Relaxed structures: P-62m Pd2Si(11-21) on P21 Te2O5(001)

1 cell of Pd2Si(11-21) on 2 of Te2O5(001), with [1-213] along [1-10]; the film is strained by −1.6% and −4.1% in the plane and +3.8% along its normal. The learned potential PET-MAD placed the film on the substrate, for up to three pairs of terminations. DFT then relaxed up to 6 Å on each side of the interface, with the rest of the substrate held and the rest of the film rigid, and the same atoms of each slab alone.

The interface (60 O, 30 Pd, 15 Si and 24 Te atoms), relaxed in r2SCAN+rVV10:
129
Lattice="4.6808 5.3706 0 -4.6808 5.3706 0 0 0 50.4" pbc="T T F"
O -2.918 6.211 7.489
O 1.762 6.211 7.489
Te 0.272 1.297 8.374
Te 0.272 6.667 8.374
O 0.951 2.681 9.602
O 0.951 8.052 9.602
O -4.258 5.297 9.756
O 0.422 5.297 9.756
O -1.611 3.908 10.61
O 3.069 3.908 10.61
O -1.682 6.608 10.573
O 2.999 6.608 10.573
Te 1.829 2.623 11.286
Te 1.829 7.994 11.286
Te -0.529 5.284 11.434
Te 4.152 5.284 11.434
O 0.676 1.296 12.13
O 0.733 3.983 12.105
O 0.676 6.667 12.13
O 0.733 9.354 12.105
O -1.886 2.541 12.946
O -1.886 7.911 12.946
O -1.356 5.239 13.127
O 3.325 5.239 13.127
Te -2.331 6.62 14.307
Te 2.349 6.62 14.307
O -0.688 1.565 15.143
O -0.688 6.936 15.143
O 1.652 2.97 15.24
O 1.652 8.341 15.24
Te 0.009 3.286 16.077
Te 0.009 8.656 16.077
O -3.696 4.667 17.256
O 0.985 4.667 17.256
O 0.438 2.013 17.439
O 0.438 7.383 17.439
O -1.616 3.296 18.24
O -1.616 8.667 18.24
O -1.63 5.987 18.278
O 3.051 5.987 18.278
Te -2.845 4.66 18.909
Te 1.836 4.66 18.909
Te -0.505 1.944 19.102
Te -0.505 7.315 19.102
O -3.97 5.987 19.732
O 0.71 5.987 19.732
O 0.724 3.308 19.77
O 0.724 8.679 19.77
O -1.902 4.591 20.571
O 2.779 4.591 20.571
O -1.356 1.937 20.754
O -1.356 7.308 20.754
Te -2.331 3.318 21.934
Te 2.349 3.318 21.934
O -0.688 3.634 22.77
O -0.688 9.004 22.77
O -3.029 5.039 22.867
O 1.652 5.039 22.867
Te 0.009 5.354 23.704
Te 0.009 10.725 23.704
O 0.956 1.353 24.924
O 0.94 6.71 24.918
O 0.432 4.046 25.038
O 0.405 9.454 25.094
O -1.685 2.663 25.881
O -1.635 5.373 25.897
O 3.035 5.361 25.916
O -1.684 8.062 25.964
Te -2.868 6.721 26.584
Te 1.78 6.69 26.598
Te -0.527 3.967 26.683
Te -0.529 9.388 26.781
O 0.659 2.656 27.4
O 0.645 5.317 27.421
O 0.649 8.024 27.399
O -3.936 5.362 27.461
O 2.708 6.712 28.244
O -1.55 3.904 28.282
O -1.946 6.698 28.349
O 3.401 4.082 28.531
Te -2.282 5.205 29.486
Te 2.701 5.52 29.834
O -0.452 1.35 30.163
O -0.511 5.239 30.229
Si -0.159 1.602 31.8
Si -0.264 5.16 31.893
Pd -2.917 5.623 32.297
Pd 1.707 6.478 32.276
Pd 3.802 4.767 32.476
Pd 1.376 3.353 32.572
Pd -0.874 7.359 32.608
Pd -1.308 3.331 33.047
Si 0.981 8.748 32.965
Si 2.172 5.102 34.265
Si -2.485 6.983 34.318
Pd -0.466 1.114 34.706
Pd -0.45 5.545 34.719
Pd -3.056 4.74 34.982
Pd 1.6 7.337 34.976
Pd -0.797 8.793 35.108
Pd 1.146 3.35 35.522
Si -1.225 3.331 35.593
Si 0.055 6.954 36.771
Si 0.071 10.484 36.79
Pd -2.507 6.576 37.045
Pd 2.164 5.505 37.052
Pd -0.489 1.931 37.467
Pd -2.899 3.34 37.527
Pd -0.492 4.764 37.466
Si 1.347 3.348 38.025
Pd -0.913 8.713 38.029
Si -2.123 5.124 39.196
Si 2.563 6.941 39.198
Pd -0.059 0.166 39.613
Pd -0.063 6.523 39.619
Pd 1.984 4.752 39.858
Pd -2.7 7.312 39.861
Pd -0.425 3.35 39.994
Pd 1.506 8.716 40.339
Si -0.852 8.717 40.584
Si 0.627 1.557 41.832
Si 0.624 5.132 41.826
Pd -1.976 5.425 41.767
Pd 2.703 6.634 41.765
Pd 2.213 3.347 42.334
Pd 0.004 7.309 42.413
Pd 0.005 10.121 42.414
Si -2.806 3.343 42.792
Pd -0.488 3.343 42.897

The strained slab of P-62m Pd2Si(11-21) alone (30 Pd and 15 Si atoms), relaxed in r2SCAN+rVV10:
45
Lattice="4.6808 5.3706 0 -4.6808 5.3706 0 0 0 24" pbc="T T F"
Si -0.064 1.508 6.624
Si -0.055 5.186 6.627
Pd -2.754 5.559 6.643
Pd 1.931 6.515 6.637
Pd 1.505 3.344 6.948
Pd 3.943 4.722 7.058
Pd -0.733 7.342 7.061
Si 1.132 8.721 7.245
Pd -1.201 3.349 7.553
Si 2.152 5.101 8.644
Si -2.525 6.966 8.649
Pd -0.494 1.153 9.196
Pd -0.492 5.541 9.194
Pd -3.121 4.733 9.358
Pd 1.559 7.334 9.354
Pd -0.856 8.721 9.58
Pd 1.101 3.349 9.899
Si -1.288 3.347 10.063
Si 0.056 6.959 11.211
Si 0.058 10.478 11.217
Pd 2.152 5.487 11.434
Pd -2.53 6.582 11.434
Pd -0.508 1.934 11.897
Pd -0.511 4.766 11.896
Pd 1.762 8.713 11.957
Si 1.328 3.35 12.455
Pd -0.932 8.716 12.459
Si -2.142 5.127 13.626
Si 2.544 6.943 13.628
Pd -0.078 0.168 14.043
Pd -0.082 6.525 14.05
Pd 1.965 4.755 14.288
Pd -2.719 7.314 14.291
Pd -0.444 3.352 14.424
Pd 1.487 8.719 14.769
Si -0.871 8.72 15.014
Pd -1.995 5.428 16.197
Pd 2.684 6.636 16.195
Si 0.608 1.56 16.262
Si 0.605 5.134 16.256
Pd 2.194 3.35 16.764
Pd -0.015 7.312 16.843
Pd -0.013 10.124 16.844
Si -2.825 3.346 17.222
Pd -0.507 3.346 17.327
